Relaxed structures: Pnma MoO3(100) on Pca21 PtGeSe(010)

5 cells of MoO3(100) on 2 of PtGeSe(010), with [02-1] along [101]; the film is strained by +3.1% and −2.2% in the plane and −1.3% along its normal. The learned potential PET-MAD placed the film on the substrate, for up to three pairs of terminations. DFT then relaxed up to 6 Å on each side of the interface, with the rest of the substrate held and the rest of the film rigid, and the same atoms of each slab alone.

The interface (32 Ge, 30 Mo, 90 O, 32 Pt and 32 Se atoms), relaxed in r2SCAN+rVV10:
216
Lattice="6.0099 6.0374 0 -6.0099 6.0374 0 0 0 57.6" pbc="T T F"
Se 0.707 3.715 6.513
Se -2.299 5.343 6.515
Se 3.711 5.343 6.515
Se 0.707 9.752 6.513
Pt 2.983 3.028 7.392
Pt -0.019 6.031 7.39
Pt 5.991 6.031 7.39
Pt 2.983 9.065 7.392
Ge -0.721 2.317 7.926
Ge -3.727 6.742 7.927
Ge 2.283 6.742 7.927
Ge -0.721 8.354 7.926
Ge 2.249 3.743 9.572
Ge -0.757 5.313 9.568
Ge 5.253 5.313 9.568
Ge 2.249 9.781 9.572
Pt -0.008 3.059 10.225
Pt -3.014 5.999 10.225
Pt 2.996 5.999 10.225
Pt -0.008 9.096 10.225
Se 0.676 0.713 10.969
Se 0.676 6.75 10.969
Se -2.325 8.344 10.971
Se 3.685 8.344 10.971
Se 0.693 3.721 12.647
Se -2.312 5.335 12.647
Se 3.698 5.335 12.647
Se 0.693 9.759 12.647
Pt 0.022 0.053 13.398
Pt 0.022 6.091 13.398
Pt -2.983 9.003 13.398
Pt 3.027 9.003 13.398
Ge -0.708 2.304 14.099
Ge -3.713 6.752 14.099
Ge 2.297 6.752 14.099
Ge -0.708 8.341 14.099
Ge -3.713 3.734 15.624
Ge 2.297 3.734 15.624
Ge -0.708 5.322 15.624
Ge -0.708 11.36 15.624
Pt 0.022 3.072 16.325
Pt -2.983 5.984 16.325
Pt 3.027 5.984 16.325
Pt 0.022 9.11 16.325
Se 0.693 0.703 17.077
Se 0.693 6.74 17.077
Se -2.312 8.354 17.077
Se 3.698 8.354 17.077
Se 0.693 3.721 18.739
Se -2.312 5.335 18.739
Se 3.698 5.335 18.739
Se 0.693 9.759 18.739
Pt 0.022 0.053 19.491
Pt 0.022 6.091 19.491
Pt -2.983 9.003 19.491
Pt 3.027 9.003 19.491
Ge -0.708 2.304 20.192
Ge -3.713 6.752 20.192
Ge 2.297 6.752 20.192
Ge -0.708 8.341 20.192
Ge -3.713 3.734 21.717
Ge 2.297 3.734 21.717
Ge -0.708 5.322 21.717
Ge -0.708 11.36 21.717
Pt 0.022 3.072 22.418
Pt -2.983 5.984 22.418
Pt 3.027 5.984 22.418
Pt 0.022 9.11 22.418
Se 0.693 0.703 23.169
Se 0.693 6.74 23.169
Se -2.312 8.354 23.169
Se 3.698 8.354 23.169
Se 0.682 9.77 24.849
Se 0.681 3.73 24.855
Se -2.325 5.337 24.855
Se 3.687 5.335 24.853
Pt 0.003 0.046 25.602
Pt 0.003 6.078 25.601
Pt -3.001 9.026 25.604
Pt 3.01 9.028 25.603
Ge -0.756 2.29 26.261
Ge -3.76 6.782 26.261
Ge 2.247 6.783 26.251
Ge -0.751 8.329 26.257
Ge -3.658 3.738 27.887
Ge 2.341 3.737 27.889
Ge -0.656 5.34 27.889
Ge -0.666 11.391 27.886
Pt 0.043 3.016 28.431
Pt -2.959 6.053 28.424
Pt 3.042 6.062 28.417
Pt 0.042 9.078 28.409
Se -2.219 2.317 29.287
Se -5.213 6.738 29.281
Se 0.789 6.804 29.253
Se -2.189 8.356 29.257
O -2.463 4.535 31.435
O -0.015 9.402 31.415
O 4.713 6.537 31.542
O -3.84 8.072 31.546
O 1.256 5.228 31.569
Mo -2.512 4.498 33.11
Mo -0.085 9.317 33.092
O -1.864 2.516 33.237
Mo 1.11 5.638 33.187
Mo 4.701 6.872 33.184
O 0.553 7.322 33.153
Mo -3.71 8.105 33.215
O -3.087 6.135 33.436
O -0.659 10.923 33.496
O 1.755 3.688 33.595
O -0.658 4.877 33.623
O -1.821 8.477 33.554
O 1.78 9.693 33.576
O 0.528 1.234 33.66
O 2.953 6.085 33.67
O -2.442 4.238 35.484
O 1.151 5.48 35.477
O 4.758 6.673 35.488
O -3.634 7.847 35.517
O -0.02 9.043 35.472
O -0.02 2.991 35.722
O 3.588 4.19 35.718
O -4.845 5.391 35.717
O -1.227 6.609 35.712
O 2.389 7.821 35.718
Mo 0.64 1.02 35.975
Mo -0.587 4.642 35.975
Mo 3.034 5.85 35.974
Mo -1.751 8.274 35.976
Mo 1.836 9.475 35.974
O 0.597 1.139 37.638
O -0.605 4.761 37.638
O 3.001 5.969 37.638
O -1.807 8.384 37.638
O 1.799 9.591 37.638
O -1.807 2.347 38.199
O 1.799 3.555 38.199
O -3.009 5.97 38.199
O 0.597 7.177 38.199
O -0.605 10.8 38.199
Mo -1.772 2.237 39.867
Mo 1.834 3.445 39.867
Mo -2.974 5.86 39.867
Mo 0.632 7.067 39.867
Mo -0.57 10.69 39.867
O -2.397 4.224 40.125
O 1.209 5.432 40.125
O 4.815 6.639 40.125
O -3.599 7.847 40.125
O 0.007 9.054 40.125
O -0.022 3.058 40.344
O 3.584 4.266 40.344
O -4.83 5.473 40.344
O -1.224 6.681 40.344
O 2.382 7.888 40.344
O -1.837 2.473 42.208
O 1.769 3.68 42.208
O -3.039 6.095 42.208
O 0.567 7.303 42.208
O -0.635 10.925 42.208
O 0.543 1.312 42.43
O -0.659 4.934 42.43
O 2.947 6.142 42.43
O -1.861 8.557 42.43
O 1.745 9.764 42.43
Mo -0.096 3.295 42.685
Mo 3.51 4.503 42.685
Mo -4.903 5.71 42.685
Mo -1.298 6.918 42.685
Mo 2.308 8.125 42.685
O -0.059 3.178 44.354
O 3.547 4.386 44.354
O -4.867 5.593 44.354
O -1.261 6.801 44.354
O 2.345 8.008 44.354
O -2.463 4.386 44.922
O 1.143 5.594 44.922
O 4.749 6.801 44.922
O -3.665 8.009 44.922
O -0.059 9.216 44.922
Mo -2.499 4.498 46.589
Mo 1.107 5.706 46.589
Mo 4.713 6.913 46.589
Mo -3.7 8.121 46.589
Mo -0.095 9.328 46.589
O -1.837 2.53 46.849
O 1.769 3.738 46.849
O -3.039 6.153 46.849
O 0.567 7.36 46.849
O -0.635 10.983 46.849
O 0.579 1.276 47.06
O -0.623 4.899 47.06
O 2.983 6.106 47.06
O -1.825 8.521 47.06
O 1.781 9.729 47.06
O -2.422 4.292 48.95
O 1.184 5.499 48.95
O 4.79 6.707 48.95
O -3.624 7.914 48.95
O -0.018 9.122 48.95
O 0.008 3.039 49.18
O 3.614 4.246 49.18
O -4.8 5.454 49.18
O -1.194 6.661 49.18
O 2.412 7.869 49.18
Mo 0.624 1.063 49.434
Mo -0.578 4.686 49.434
Mo 3.028 5.893 49.434
Mo -1.78 8.308 49.434
Mo 1.826 9.515 49.434
O 0.587 1.183 51.093
O -0.615 4.806 51.093
O 2.991 6.013 51.093
O -1.817 8.428 51.093
O 1.789 9.635 51.093

The strained slab of Pnma MoO3(100) alone (30 Mo and 90 O atoms), relaxed in r2SCAN+rVV10:
120
Lattice="6.0099 6.0374 0 -6.0099 6.0374 0 0 0 33.6" pbc="T T F"
O -2.456 4.387 7.063
O 1.15 5.595 7.063
O 4.756 6.803 7.063
O -3.658 8.011 7.063
O -0.052 9.217 7.063
Mo -2.489 4.506 8.723
Mo 1.117 5.713 8.723
Mo 4.723 6.921 8.723
Mo -3.69 8.128 8.723
Mo -0.084 9.336 8.723
O -1.897 2.519 8.979
O 1.71 3.727 8.979
O -3.098 6.142 8.98
O 0.506 7.349 8.98
O -0.695 10.972 8.98
O 0.539 1.264 9.2
O -0.663 4.889 9.2
O 2.943 6.094 9.2
O -1.865 8.509 9.2
O 1.741 9.717 9.2
O -2.458 4.258 11.081
O 1.148 5.466 11.081
O 4.754 6.675 11.081
O -3.66 7.882 11.081
O -0.054 9.09 11.081
O -0.052 2.999 11.297
O 3.554 4.207 11.297
O -4.86 5.414 11.298
O -1.254 6.622 11.297
O 2.353 7.829 11.298
Mo 0.673 1.052 11.557
Mo -0.529 4.675 11.557
Mo 3.077 5.882 11.557
Mo -1.731 8.297 11.557
Mo 1.875 9.505 11.557
O 0.622 1.166 13.223
O -0.579 4.788 13.223
O 3.026 5.996 13.223
O -1.781 8.411 13.223
O 1.824 9.618 13.223
O -1.782 2.374 13.783
O 1.824 3.581 13.783
O -2.984 5.996 13.783
O 0.622 7.204 13.783
O -0.58 10.826 13.783
Mo -1.746 2.264 15.452
Mo 1.86 3.472 15.452
Mo -2.948 5.887 15.452
Mo 0.658 7.094 15.452
Mo -0.544 10.716 15.452
O -2.371 4.251 15.709
O 1.235 5.459 15.709
O 4.84 6.666 15.709
O -3.573 7.874 15.709
O 0.033 9.081 15.709
O 0.004 3.085 15.929
O 3.61 4.292 15.929
O -4.804 5.5 15.929
O -1.198 6.707 15.929
O 2.408 7.915 15.929
O -1.811 2.5 17.793
O 1.795 3.707 17.793
O -3.013 6.122 17.793
O 0.593 7.329 17.793
O -0.609 10.952 17.793
O 0.569 1.339 18.014
O -0.634 4.961 18.014
O 2.973 6.169 18.014
O -1.835 8.583 18.014
O 1.77 9.791 18.014
Mo -0.07 3.322 18.269
Mo 3.536 4.529 18.269
Mo -4.878 5.737 18.269
Mo -1.272 6.944 18.269
Mo 2.334 8.152 18.269
O -0.033 3.205 19.938
O 3.572 4.412 19.938
O -4.841 5.62 19.938
O -1.235 6.827 19.938
O 2.37 8.035 19.938
O -2.437 4.413 20.507
O 1.168 5.62 20.507
O 4.774 6.828 20.507
O -3.639 8.036 20.507
O -0.034 9.243 20.507
Mo -2.473 4.525 22.173
Mo 1.133 5.733 22.173
Mo 4.739 6.94 22.173
Mo -3.675 8.148 22.173
Mo -0.069 9.355 22.173
O -1.812 2.557 22.433
O 1.794 3.764 22.433
O -3.014 6.18 22.433
O 0.592 7.387 22.433
O -0.61 11.009 22.433
O 0.605 1.303 22.644
O -0.597 4.925 22.644
O 3.009 6.133 22.644
O -1.799 8.548 22.644
O 1.807 9.755 22.644
O -2.397 4.319 24.534
O 1.209 5.526 24.534
O 4.815 6.734 24.534
O -3.599 7.941 24.534
O 0.007 9.149 24.534
O 0.034 3.065 24.765
O 3.64 4.273 24.765
O -4.774 5.48 24.765
O -1.168 6.688 24.765
O 2.438 7.895 24.765
Mo 0.65 1.09 25.018
Mo -0.552 4.712 25.018
Mo 3.054 5.92 25.018
Mo -1.754 8.335 25.018
Mo 1.852 9.542 25.018
O 0.613 1.21 26.678
O -0.589 4.832 26.678
O 3.017 6.04 26.678
O -1.791 8.455 26.678
O 1.815 9.662 26.678
